Relaxed structures: Ag2InBSe4

In Ag2InBSe4, one In atom in 4 was replaced by Ti, Ga or Tl. All runs used one cell of 32 atoms, in which the atoms and the lattice relaxed.

Ag2InBSe4 (I-4), relaxed in HSE06:
{"group": "I-4", "cell": {"a": 5.938, "c": 10.688}, "sites": [["Ag", "2a", 0, 0, 0], ["Ag", "2d", 0, 0.5, 0.75], ["B", "2c", 0, 0.5, 0.25], ["In", "2b", 0, 0, 0.5], ["Se", "8g", 0.2037, 0.7072, 0.3574]]}

Ti substituting for In in Ag2InBSe4 (I-4), 1 in 4, spin-polarized, relaxed in HSE06:
{"group": "I-4", "cell": {"a": 8.344, "c": 21.418}, "sites": [["Ag", "4e", 0, 0, 0.249], ["Ag", "4f", 0, 0.5, 0.502], ["Ag", "8g", 0.2367, 0.2465, 0.6211], ["B", "8g", 0.2468, 0.7506, 0.1249], ["In", "2a", 0, 0, 0], ["In", "2c", 0, 0.5, 0.25], ["In", "2d", 0, 0.5, 0.75], ["Se", "8g", 0.0393, 0.7509, 0.0717], ["Se", "8g", 0.041, 0.2522, 0.8228], ["Se", "8g", 0.0452, 0.2515, 0.3211], ["Se", "8g", 0.054, 0.763, 0.5672], ["Ti", "2b", 0, 0, 0.5]]}

Ti substituting for In in Ag2InBSe4 (I-4), 1 in 4, spin-polarized, relaxed in PBEsol:
{"group": "I-4", "cell": {"a": 8.177, "c": 21.508}, "sites": [["Ag", "4e", 0, 0, 0.2491], ["Ag", "4f", 0, 0.5, 0.5021], ["Ag", "8g", 0.2302, 0.2453, 0.6195], ["B", "8g", 0.2445, 0.7516, 0.125], ["In", "2a", 0, 0, 0], ["In", "2c", 0, 0.5, 0.25], ["In", "2d", 0, 0.5, 0.75], ["Se", "8g", 0.0327, 0.7468, 0.0724], ["Se", "8g", 0.035, 0.2482, 0.8237], ["Se", "8g", 0.0419, 0.2475, 0.3217], ["Se", "8g", 0.0555, 0.761, 0.5656], ["Ti", "2b", 0, 0, 0.5]]}

Ti substituting for In in Ag2InBSe4 (I-4), 1 in 4, spin-polarized, relaxed in r2SCAN:
{"group": "I-4", "cell": {"a": 8.327, "c": 21.409}, "sites": [["Ag", "4e", 0, 0, 0.2491], ["Ag", "4f", 0, 0.5, 0.5024], ["Ag", "8g", 0.2336, 0.2465, 0.6206], ["B", "8g", 0.2458, 0.7507, 0.1249], ["In", "2a", 0, 0, 0], ["In", "2c", 0, 0.5, 0.25], ["In", "2d", 0, 0.5, 0.75], ["Se", "8g", 0.0366, 0.7496, 0.0719], ["Se", "8g", 0.0393, 0.251, 0.823], ["Se", "8g", 0.0441, 0.2505, 0.3212], ["Se", "8g", 0.0546, 0.7625, 0.5665], ["Ti", "2b", 0, 0, 0.5]]}

Ga substituting for In in Ag2InBSe4 (I-4), 1 in 4, relaxed in HSE06:
{"group": "I-4", "cell": {"a": 8.378, "c": 21.125}, "sites": [["Ag", "4e", 0, 0, 0.2456], ["Ag", "4f", 0, 0.5, 0.5024], ["Ag", "8g", 0.2451, 0.2498, 0.6228], ["B", "8g", 0.2436, 0.2484, 0.3768], ["Ga", "2b", 0, 0, 0.5], ["In", "2a", 0, 0, 0], ["In", "2c", 0, 0.5, 0.25], ["In", "2d", 0, 0.5, 0.75], ["Se", "8g", 0.0417, 0.2489, 0.3207], ["Se", "8g", 0.0433, 0.7494, 0.0709], ["Se", "8g", 0.0453, 0.7648, 0.5664], ["Se", "8g", 0.0471, 0.2563, 0.8243]]}

Ga substituting for In in Ag2InBSe4 (I-4), 1 in 4, relaxed in PBEsol:
{"group": "I-4", "cell": {"a": 8.217, "c": 21.28}, "sites": [["Ag", "4e", 0, 0, 0.2459], ["Ag", "4f", 0, 0.5, 0.5026], ["Ag", "8g", 0.245, 0.2509, 0.6229], ["B", "8g", 0.2434, 0.2486, 0.3767], ["Ga", "2b", 0, 0, 0.5], ["In", "2a", 0, 0, 0], ["In", "2c", 0, 0.5, 0.25], ["In", "2d", 0, 0.5, 0.75], ["Se", "8g", 0.0376, 0.2449, 0.3211], ["Se", "8g", 0.0394, 0.7453, 0.0713], ["Se", "8g", 0.0419, 0.7613, 0.5668], ["Se", "8g", 0.0438, 0.2521, 0.8245]]}

Ga substituting for In in Ag2InBSe4 (I-4), 1 in 4, relaxed in r2SCAN:
{"group": "I-4", "cell": {"a": 8.37, "c": 21.104}, "sites": [["Ag", "4e", 0, 0, 0.2453], ["Ag", "4f", 0, 0.5, 0.503], ["Ag", "8g", 0.2446, 0.2505, 0.6227], ["B", "8g", 0.2431, 0.2487, 0.3769], ["Ga", "2b", 0, 0, 0.5], ["In", "2a", 0, 0, 0], ["In", "2c", 0, 0.5, 0.25], ["In", "2d", 0, 0.5, 0.75], ["Se", "8g", 0.0402, 0.2477, 0.3207], ["Se", "8g", 0.0418, 0.748, 0.0709], ["Se", "8g", 0.0444, 0.7645, 0.5662], ["Se", "8g", 0.0463, 0.2554, 0.8244]]}

Tl substituting for In in Ag2InBSe4 (I-4), 1 in 4, relaxed in HSE06:
{"group": "I-4", "cell": {"a": 8.402, "c": 21.47}, "sites": [["Ag", "4e", 0, 0, 0.2515], ["Ag", "4f", 0, 0.5, 0.0003], ["Ag", "8g", 0.248, 0.2501, 0.126], ["B", "8g", 0.2482, 0.2494, 0.8745], ["In", "2a", 0, 0, 0], ["In", "2c", 0, 0.5, 0.25], ["In", "2d", 0, 0.5, 0.75], ["Se", "8g", 0.0438, 0.2503, 0.8204], ["Se", "8g", 0.044, 0.7467, 0.5735], ["Se", "8g", 0.0449, 0.7522, 0.0713], ["Se", "8g", 0.0455, 0.2527, 0.3214], ["Tl", "2b", 0, 0, 0.5]]}

Tl substituting for In in Ag2InBSe4 (I-4), 1 in 4, relaxed in PBEsol:
{"group": "I-4", "cell": {"a": 8.236, "c": 21.649}, "sites": [["Ag", "4e", 0, 0, 0.2518], ["Ag", "4f", 0, 0.5, 0.0003], ["Ag", "8g", 0.2489, 0.25, 0.126], ["B", "8g", 0.2477, 0.249, 0.8744], ["In", "2a", 0, 0, 0], ["In", "2c", 0, 0.5, 0.25], ["In", "2d", 0, 0.5, 0.75], ["Se", "8g", 0.0398, 0.2457, 0.8206], ["Se", "8g", 0.0407, 0.7482, 0.0718], ["Se", "8g", 0.0408, 0.7416, 0.574], ["Se", "8g", 0.042, 0.249, 0.3219], ["Tl", "2b", 0, 0, 0.5]]}

Tl substituting for In in Ag2InBSe4 (I-4), 1 in 4, relaxed in r2SCAN:
{"group": "I-4", "cell": {"a": 8.388, "c": 21.497}, "sites": [["Ag", "4e", 0, 0, 0.2519], ["Ag", "4f", 0, 0.5, 0.0004], ["Ag", "8g", 0.2483, 0.2502, 0.1259], ["B", "8g", 0.2476, 0.2492, 0.8744], ["In", "2a", 0, 0, 0], ["In", "2c", 0, 0.5, 0.25], ["In", "2d", 0, 0.5, 0.75], ["Se", "8g", 0.0422, 0.2486, 0.8201], ["Se", "8g", 0.0431, 0.7443, 0.5739], ["Se", "8g", 0.0436, 0.7512, 0.0714], ["Se", "8g", 0.0445, 0.2519, 0.3215], ["Tl", "2b", 0, 0, 0.5]]}
